Relaxed point defects in CaTbScO4 (Pnma)

Each is one defect in a periodic cell, named by the atoms that it adds and removes. Nearby atoms may have rearranged, and its site needn't be the most stable one. Unless it was free, the lattice is the bulk crystal's, which may come from another functional.

One O vacancy (Ca12O47Sc12Tb12, charge +2), loosely relaxed in r2SCAN:
83
Lattice="0 -9.8283 0 -9.2932 -3.2761 0 0 3.2761 -11.553" pbc="T T T"
O -8.015 -7.374 -11.442
O -8.051 -4.08 -11.429
O -8.029 -0.826 -11.431
O -5.268 -4.095 -10.564
O -5.213 -7.462 -10.543
O -5.22 -0.726 -10.537
Tb -3.537 0.816 -10.543
Tb -3.669 -5.74 -10.3
Tb -3.672 -2.444 -10.303
Sc -0.571 -4.093 -10.241
Sc -0.551 -0.829 -10.231
Sc -0.56 2.468 -10.237
Ca -6.956 -9 -9.919
Ca -6.883 -5.736 -9.806
Ca -6.895 -2.452 -9.807
O -2.469 -7.432 -9.32
O -2.434 -4.092 -9.35
O -2.471 -0.757 -9.314
O -9.205 -9.016 -9.168
O -9.201 -5.733 -9.17
O -9.222 -2.452 -9.14
O -4.545 -5.737 -8.148
O -4.545 -2.458 -8.146
O -7.013 -7.372 -7.998
O -7.055 -4.099 -7.968
O -7.008 -0.817 -7.992
Ca -2.054 0.827 -7.578
Ca -2.227 -5.738 -7.513
Ca -2.255 -2.449 -7.502
Sc -5.175 -4.099 -7.107
Tb -8.271 -9.006 -7.035
Tb -8.34 -5.736 -7.034
Tb -8.275 -2.461 -6.993
Sc -5.27 -7.188 -6.923
Sc -5.259 -1 -6.922
O -0.585 -7.37 -6.759
O -0.62 -4.105 -6.772
O -0.601 -0.813 -6.762
O -5.837 -9.01 -5.899
O -3.389 -7.386 -5.942
O -3.387 -4.093 -5.851
O -3.391 -0.81 -5.934
O -5.941 -5.734 -5.704
O -5.959 -2.454 -5.71
O -8.618 -9.007 -4.794
O -8.663 -5.735 -4.79
O -8.648 -2.459 -4.768
Tb -0.963 -4.101 -4.557
Sc -4.09 -9.001 -4.542
Tb -0.954 -7.372 -4.537
Tb -0.958 -0.815 -4.542
Sc -4.088 -5.721 -4.446
Sc -4.089 -2.476 -4.43
Ca -7.095 -4.107 -3.986
Ca -7.115 -10.654 -3.941
Ca -7.123 -7.362 -3.937
O -2.237 -9.003 -3.621
O -2.23 -5.741 -3.596
O -2.227 -2.457 -3.613
O -4.796 -0.798 -3.456
O -4.788 -7.382 -3.448
O -4.791 -4.105 -3.412
O -0.106 -7.365 -2.364
O -0.096 -4.095 -2.373
O -0.112 -0.82 -2.364
O -6.889 -5.733 -2.158
O -6.886 -2.458 -2.16
O -6.888 -9.006 -2.149
Ca -2.391 -4.124 -1.774
Ca -2.407 -0.791 -1.794
Ca -2.405 -7.379 -1.735
Sc -8.766 -12.284 -1.285
Sc -8.755 -9.004 -1.258
Sc -8.757 -5.736 -1.275
Tb -5.617 -10.641 -1.244
Tb -5.604 -7.373 -1.238
Tb -5.631 -4.099 -1.23
O -4.002 -2.457 -1.119
O -4.021 -9.018 -0.982
O -4.025 -5.722 -0.99
O -1.302 -9.018 -0.068
O -1.306 -5.722 -0.06
O -1.345 -2.457 -0.071

One O vacancy (Ca12O47Sc12Tb12), loosely relaxed in r2SCAN:
83
Lattice="0 -9.8283 0 -9.2932 -3.2761 0 0 3.2761 -11.553" pbc="T T T"
O -8.006 -7.37 -11.466
O -8.012 -4.093 -11.461
O -8.007 -0.821 -11.467
O -5.262 -7.368 -10.56
O -5.265 -4.098 -10.577
O -5.262 -0.821 -10.559
Tb -3.654 -5.728 -10.33
Sc -0.531 -4.094 -10.256
Tb -3.656 -2.463 -10.326
Tb -3.662 0.821 -10.31
Sc -0.537 2.45 -10.255
Sc -0.539 -0.814 -10.25
Ca -6.873 -9.007 -9.79
Ca -6.877 -5.726 -9.809
Ca -6.878 -2.458 -9.816
O -2.412 -7.369 -9.364
O -2.4 -4.098 -9.375
O -2.414 -0.819 -9.363
O -9.175 -9.014 -9.193
O -9.175 -5.732 -9.181
O -9.169 -2.457 -9.184
O -4.514 -5.712 -8.165
O -4.509 -2.475 -8.16
O -4.541 -9.008 -8.134
O -7.054 -7.369 -7.978
O -7.05 -4.093 -7.979
O -7.055 -0.822 -7.978
Ca -2.23 -5.725 -7.531
Ca -2.215 -2.457 -7.539
Ca -2.239 0.822 -7.512
Sc -5.171 -7.334 -7.11
Sc -5.183 -4.091 -7.066
Sc -5.174 -0.85 -7.114
Tb -8.336 -9.005 -7.026
Tb -8.292 -5.729 -7.011
Tb -8.302 -2.464 -7.012
O -0.624 -7.381 -6.773
O -0.624 -4.083 -6.774
O -0.617 -0.822 -6.768
O -3.363 -7.367 -5.868
O -3.346 -4.096 -5.858
O -3.357 -0.821 -5.862
O -5.93 -5.703 -5.71
O -5.928 -2.486 -5.709
O -8.684 -9.003 -4.787
O -8.675 -5.733 -4.783
O -8.669 -2.46 -4.782
Tb -1.008 -4.098 -4.552
Sc -4.082 -9.011 -4.454
Tb -0.982 -7.364 -4.549
Sc -4.117 -5.739 -4.486
Sc -4.113 -2.45 -4.488
Tb -0.978 -0.822 -4.54
Ca -7.108 -10.668 -3.979
Ca -7.118 -7.355 -3.974
Ca -7.055 -4.097 -4.033
O -2.224 -9.007 -3.581
O -2.244 -5.741 -3.585
O -2.243 -2.453 -3.582
O -4.782 -7.377 -3.421
O -4.767 -4.093 -3.408
O -4.784 -0.815 -3.415
O -0.107 -7.369 -2.375
O -0.111 -4.093 -2.378
O -0.115 -0.819 -2.367
O -6.886 -9.01 -2.168
O -6.881 -5.727 -2.179
O -6.88 -2.461 -2.177
Ca -2.414 -4.097 -1.756
Ca -2.401 -7.371 -1.739
Ca -2.404 -0.827 -1.742
Sc -8.753 -12.288 -1.289
Sc -8.753 -9.006 -1.288
Sc -8.753 -5.733 -1.291
Tb -5.626 -10.648 -1.233
Tb -5.618 -7.371 -1.246
Tb -5.625 -4.096 -1.236
O -4.018 -9.012 -1.006
O -4.017 -5.731 -1.002
O -4.021 -2.456 -0.987
O -1.287 -9.011 -0.089
O -1.288 -5.733 -0.085
O -1.287 -2.454 -0.087

One O vacancy (Ca12O47Sc12Tb12, charge -2), loosely relaxed in r2SCAN:
83
Lattice="0 -9.8283 0 -9.2932 -3.2761 0 0 3.2761 -11.553" pbc="T T T"
O -7.999 -7.374 -11.49
O -8 -4.093 -11.488
O -8.003 -0.816 -11.468
O -5.269 -7.378 -10.551
O -5.263 -0.819 -10.553
O -5.268 -4.1 -10.547
Tb -3.649 -5.74 -10.315
Sc -0.528 -4.092 -10.28
Tb -3.653 -2.46 -10.321
Sc -0.524 -0.82 -10.27
Tb -3.644 0.819 -10.315
Sc -0.524 2.453 -10.259
Ca -6.866 -9.011 -9.794
Ca -6.863 -5.733 -9.774
Ca -6.859 -2.455 -9.765
O -2.399 -7.372 -9.384
O -2.398 -4.095 -9.39
O -2.399 -0.827 -9.388
O -9.16 -9.005 -9.196
O -9.154 -5.736 -9.202
O -9.154 -2.465 -9.189
O -4.502 -9.014 -8.144
O -4.501 -5.732 -8.146
O -4.51 -2.459 -8.149
O -7.025 -7.362 -7.989
O -7.033 -4.09 -7.971
O -7.027 -0.822 -8.001
Ca -2.2 -5.727 -7.512
Ca -2.217 -2.452 -7.525
Ca -2.214 0.818 -7.509
Sc -5.177 -7.374 -7.065
Sc -5.181 -4.097 -7.06
Sc -5.187 -0.82 -7.061
Tb -8.286 -9.014 -7.006
Tb -8.298 -5.735 -6.98
Tb -8.303 -2.437 -6.963
O -0.644 -7.361 -6.826
O -0.635 -4.085 -6.805
O -0.643 -0.835 -6.798
O -3.34 -7.365 -5.841
O -3.342 -4.089 -5.844
O -3.351 -0.819 -5.84
O -5.916 -9.008 -5.697
O -5.926 -5.736 -5.699
O -5.925 -2.467 -5.698
O -8.638 -5.713 -4.774
O -8.633 -2.503 -4.757
Tb -0.992 -7.379 -4.618
Tb -0.991 -4.091 -4.601
Tb -1.022 -0.808 -4.577
Sc -4.096 -9.007 -4.467
Sc -4.084 -5.733 -4.475
Sc -4.096 -2.456 -4.468
Ca -7.062 -10.678 -4.041
Ca -7.05 -7.345 -4.036
Ca -7.081 -4.103 -4.033
O -2.279 -9.017 -3.503
O -2.276 -5.728 -3.539
O -2.278 -2.457 -3.523
O -4.775 -7.364 -3.385
O -4.772 -4.095 -3.385
O -4.788 -0.825 -3.39
O -0.133 -7.383 -2.393
O -0.134 -4.076 -2.388
O -0.138 -0.82 -2.365
O -6.895 -9.007 -2.2
O -6.894 -5.731 -2.183
O -6.895 -2.464 -2.18
Ca -2.452 -7.371 -1.811
Ca -2.448 -4.098 -1.804
Ca -2.447 -0.818 -1.779
Sc -8.778 -9.008 -1.36
Sc -8.774 -12.286 -1.316
Sc -8.768 -5.73 -1.31
Tb -5.657 -10.647 -1.225
Tb -5.658 -7.371 -1.219
Tb -5.648 -4.097 -1.229
O -4.055 -9.007 -0.974
O -4.049 -5.735 -0.977
O -4.048 -2.452 -0.975
O -1.288 -9.013 -0.082
O -1.278 -5.736 -0.095
O -1.284 -2.458 -0.075

One O vacancy (Ca12O47Sc12Tb12, charge -1, atomic moments summing to 0.7 μB), loosely relaxed in r2SCAN:
83
Lattice="0 -9.8283 0 -9.2932 -3.2761 0 0 3.2761 -11.553" pbc="T T T"
O -8.007 -7.374 -11.488
O -8.004 -4.096 -11.481
O -8.009 -0.821 -11.466
O -5.274 -7.37 -10.56
O -5.263 -0.823 -10.56
O -5.271 -4.096 -10.548
Tb -3.66 -5.732 -10.316
Sc -0.537 -4.095 -10.276
Tb -3.66 -2.459 -10.32
Sc -0.532 -0.817 -10.264
Tb -3.665 0.819 -10.318
Sc -0.531 2.452 -10.252
Ca -6.886 -9.007 -9.807
Ca -6.878 -5.73 -9.799
Ca -6.881 -2.453 -9.784
O -2.413 -7.372 -9.381
O -2.404 -4.091 -9.372
O -2.408 -0.823 -9.378
O -9.181 -9.005 -9.191
O -9.168 -5.737 -9.194
O -9.171 -2.464 -9.181
O -4.513 -9.007 -8.143
O -4.508 -5.729 -8.143
O -4.515 -2.453 -8.143
O -7.038 -7.357 -7.975
O -7.042 -4.09 -7.959
O -7.029 -0.817 -8.04
Ca -2.2 -5.732 -7.523
Ca -2.226 -2.447 -7.534
Ca -2.216 0.82 -7.527
Sc -5.185 -7.368 -7.067
Sc -5.181 -4.091 -7.066
Sc -5.201 -0.812 -7.07
Tb -8.276 -9.027 -7.009
Tb -8.311 -5.726 -7.002
Tb -8.281 -2.418 -6.959
O -0.658 -7.375 -6.813
O -0.614 -4.084 -6.773
O -0.634 -0.83 -6.774
O -3.35 -7.367 -5.846
O -3.342 -4.084 -5.847
O -3.364 -0.817 -5.847
O -5.926 -8.979 -5.69
O -5.925 -5.729 -5.685
O -5.924 -2.47 -5.694
O -8.678 -5.738 -4.776
O -8.676 -2.55 -4.738
Tb -0.98 -7.387 -4.595
Tb -1.014 -4.07 -4.588
Sc -4.109 -9.005 -4.47
Sc -4.086 -5.735 -4.475
Sc -4.107 -2.455 -4.469
Tb -1.01 -0.811 -4.549
Ca -7.058 -10.685 -4.054
Ca -7.042 -7.34 -4.025
Ca -7.075 -4.11 -4.025
O -2.242 -5.731 -3.569
O -2.262 -9.021 -3.541
O -2.265 -2.454 -3.541
O -4.758 -7.363 -3.388
O -4.763 -4.098 -3.392
O -4.775 -0.822 -3.399
O -0.112 -7.382 -2.403
O -0.128 -4.081 -2.391
O -0.133 -0.83 -2.36
O -6.883 -8.998 -2.203
O -6.884 -5.733 -2.184
O -6.886 -2.475 -2.182
Ca -2.429 -7.376 -1.798
Ca -2.426 -4.102 -1.771
Ca -2.426 -0.822 -1.746
Sc -8.764 -12.291 -1.312
Sc -8.766 -9.008 -1.35
Sc -8.761 -5.737 -1.301
Tb -5.651 -10.65 -1.241
Tb -5.64 -7.373 -1.219
Tb -5.636 -4.096 -1.226
O -4.04 -9.011 -0.985
O -4.034 -5.737 -0.986
O -4.037 -2.454 -0.987
O -1.287 -9.01 -0.091
O -1.277 -5.734 -0.102
O -1.286 -2.462 -0.08

One O vacancy (Ca12O47Sc12Tb12, charge +1, atomic moments summing to 0.4 μB), loosely relaxed in r2SCAN:
83
Lattice="0 -9.8283 0 -9.2932 -3.2761 0 0 3.2761 -11.553" pbc="T T T"
O -8.011 -7.369 -11.455
O -8.029 -4.083 -11.448
O -8.02 -0.822 -11.449
O -5.241 -7.413 -10.556
O -5.269 -4.091 -10.56
O -5.246 -0.772 -10.554
Tb -3.602 0.82 -10.428
Tb -3.666 -5.735 -10.303
Tb -3.666 -2.445 -10.307
Sc -0.555 -4.091 -10.247
Sc -0.544 -0.821 -10.243
Sc -0.55 2.466 -10.244
Ca -6.921 -9 -9.869
Ca -6.878 -5.732 -9.805
Ca -6.886 -2.445 -9.803
O -2.423 -4.09 -9.355
O -2.438 -7.396 -9.343
O -2.436 -0.788 -9.339
O -9.191 -9.008 -9.174
O -9.184 -5.73 -9.176
O -9.199 -2.452 -9.162
O -4.537 -5.729 -8.145
O -4.538 -2.455 -8.147
O -7.034 -7.368 -7.982
O -7.057 -4.094 -7.961
O -7.036 -0.811 -7.981
Ca -2.151 0.827 -7.555
Ca -2.228 -5.734 -7.516
Ca -2.248 -2.447 -7.512
Sc -5.18 -4.092 -7.087
Tb -8.292 -9.002 -7.024
Sc -5.227 -7.281 -6.992
Tb -8.328 -5.734 -7.024
Tb -8.297 -2.451 -7.003
Sc -5.228 -0.902 -6.993
O -0.608 -7.367 -6.761
O -0.624 -4.094 -6.766
O -0.614 -0.812 -6.765
O -3.371 -7.362 -5.882
O -3.375 -4.088 -5.856
O -3.373 -0.817 -5.888
O -5.902 -9.008 -5.771
O -5.928 -5.761 -5.714
O -5.94 -2.426 -5.715
O -8.65 -9.005 -4.788
O -8.669 -5.728 -4.789
O -8.661 -2.454 -4.777
Sc -4.103 -9.002 -4.505
Tb -0.973 -7.369 -4.537
Sc -4.099 -5.727 -4.46
Tb -0.974 -4.097 -4.544
Sc -4.102 -2.46 -4.458
Tb -0.979 -0.809 -4.54
Ca -7.09 -10.646 -3.985
Ca -7.096 -7.366 -3.98
Ca -7.092 -4.097 -3.997
O -2.24 -9.002 -3.601
O -2.236 -5.731 -3.587
O -2.235 -2.455 -3.599
O -4.78 -7.371 -3.421
O -4.788 -4.094 -3.416
O -4.78 -0.805 -3.424
O -0.113 -7.364 -2.367
O -0.108 -4.091 -2.371
O -0.112 -0.817 -2.369
O -6.885 -9.004 -2.169
O -6.889 -5.729 -2.173
O -6.886 -2.456 -2.174
Ca -2.399 -4.108 -1.756
Ca -2.411 -0.803 -1.771
Ca -2.408 -7.374 -1.739
Sc -8.762 -12.28 -1.29
Sc -8.755 -9.004 -1.278
Sc -8.757 -5.733 -1.284
Tb -5.625 -10.643 -1.242
Tb -5.618 -7.367 -1.237
Tb -5.629 -4.095 -1.237
O -4.024 -9.009 -0.983
O -4.024 -5.726 -0.989
O -4.011 -2.454 -1.048
O -1.294 -9.008 -0.078
O -1.294 -5.727 -0.075
O -1.324 -2.454 -0.071
